Relaxed structures from a DFT study of As on Si's site next to S on O's site in SiO2 (P3221)

They can include metastable forms, forms that only their symmetry keeps from distorting, and reference structures, such as a clean host or a free molecule. Many lattices were held, and may come from another functional. Learned potentials proposed many of the starting structures, and made any amorphous part.

A supercell with the defect (1 As, 95 O, 1 S and 47 Si atoms, charge -1), relaxed in r2SCAN:
144
Lattice="-12.2981 4.2602 0 -2.4596 -12.7805 0 7.3788 4.2602 10.8321" pbc="T T T"
Si -6.1 -10.515 0.009
Si -6.111 -1.959 0.015
Si -1.139 -1.935 0.034
Si -8.436 -6.312 0.09
O -11.386 -6.588 0.335
O -2.144 -6.102 0.447
O -6.897 -6.077 0.547
O -7.127 2.583 0.618
O -4.682 -10.286 0.704
O -9.546 -1.721 0.664
O -4.653 -1.721 0.66
O -11.992 2.525 0.709
O -12.014 -2.487 1.132
O -9.528 1.722 1.14
O -4.695 1.744 1.115
O -4.511 -6.77 1.207
O -7.1 -2.513 1.169
O -2.176 -2.408 1.18
S -1.72 -11.296 1.378
O -9.138 -6.824 1.46
Si -1.208 -6.512 1.705
Si -10.748 -6.75 1.767
Si -5.995 -6.555 1.807
Si -8.558 -2.269 1.82
Si -3.644 -2.235 1.814
Si -10.957 1.994 1.829
Si -6.134 2.035 1.772
Si -3.662 -10.747 1.859
O -1.737 -7.852 2.422
O -9.118 -3.645 2.436
O -4.139 -3.646 2.413
O -11.489 0.59 2.423
O -6.69 0.659 2.402
O -6.515 -7.924 2.487
O -1.818 0.679 2.513
O -11.252 -8.057 2.588
O -10.969 -5.494 2.795
O -1.194 -5.32 2.805
O -3.669 -9.581 2.995
O -5.989 -5.413 2.958
O -8.457 -1.172 2.998
O -3.609 -1.165 3.026
O 1.484 -1.202 3.034
O -5.983 3.119 2.957
Si -10.103 -4.349 3.511
Si -0.198 -4.276 3.528
Si -7.493 -8.541 3.622
Si -2.638 -8.502 3.599
Si -5.059 -4.258 3.594
Si -7.531 -0.004 3.609
Si -2.689 -0.006 3.672
Si -9.871 4.212 3.67
O -11.144 -3.27 4.129
O -5.989 -3.113 4.243
O -1.063 -3.092 4.198
O -8.43 -7.409 4.273
O -3.53 -7.362 4.313
O -8.49 1.086 4.308
O 1.489 1.085 4.33
O -3.658 1.067 4.378
O -1.667 -9.175 4.706
O 0.669 -5.003 4.679
O -9.179 -4.937 4.707
O -6.506 -0.591 4.715
O -4.101 -4.847 4.753
O -1.68 -0.612 4.781
O -4.148 3.592 4.817
O -9.01 3.598 4.894
Si 1.206 -6.397 5.281
Si -8.559 -6.258 5.39
Si -3.613 -6.219 5.446
Si -6.036 -1.979 5.399
Si -1.114 -1.994 5.384
Si 1.341 2.264 5.412
Si -8.524 2.192 5.487
Si -3.649 2.221 5.506
O -9.567 -1.998 5.76
O -7.111 -5.936 6.027
O 0.345 -1.745 6.022
O -2.156 -5.992 6.095
O -4.586 -1.794 6.081
O -7.056 2.374 6.113
O -2.165 2.422 6.105
O 2.775 2.567 6.091
O -2.093 -2.526 6.546
O -7.102 -2.416 6.525
O 0.294 -6.808 6.554
O -4.653 -6.677 6.593
O 2.753 -2.541 6.641
O 0.325 1.787 6.58
O -7.07 6.008 6.577
O -4.605 1.757 6.725
Si -8.609 -2.185 7.048
Si -1.145 -6.539 7.232
Si -6.116 -6.397 7.221
Si -3.541 -2.299 7.217
Si 1.293 -2.232 7.243
Si 3.785 2.036 7.236
Si -6.083 1.974 7.337
Si -1.124 1.972 7.258
O -3.98 -3.721 7.834
O -1.677 -7.928 7.856
O 3.266 -7.759 7.885
O 3.527 -5.085 7.893
O 0.698 -3.581 7.884
O 3.249 0.671 7.907
O -4.172 5.002 7.884
O -1.555 0.583 7.955
O -6.598 0.641 8.076
O -6.07 -5.228 8.328
O -1.053 -5.447 8.416
O -3.439 -1.166 8.365
O 1.354 -1.074 8.37
O -1.094 3.119 8.401
O -6.047 3.205 8.383
O 3.91 3.168 8.377
Si 4.42 -4.204 8.922
Si 2.361 -8.449 9.023
Si -5.065 -4.124 8.983
Si 2.277 0.063 9.046
Si -5.078 4.315 9.031
Si -0.172 4.282 9.031
Si -0.174 -4.258 9.058
Si -2.523 -0.056 9.089
O -5.889 -2.797 9.357
O 3.56 -2.926 9.468
O 1.331 1.228 9.641
O -1.096 5.46 9.618
O 1.365 -7.362 9.671
O -1.136 -3.167 9.748
O -3.472 1.104 9.695
O -5.999 5.43 9.738
O -4.11 3.628 10.129
O 4.833 -5.095 10.153
O -4.291 -4.88 10.185
O 0.804 -4.855 10.196
O 0.732 3.696 10.239
O 5.759 3.7 10.178
O -1.628 -0.673 10.291
O 3.162 -0.519 10.273
As -5.709 -1.47 10.594
Si 3.706 -1.966 10.761
Si -3.602 2.26 10.816
Si -1.205 6.565 10.798
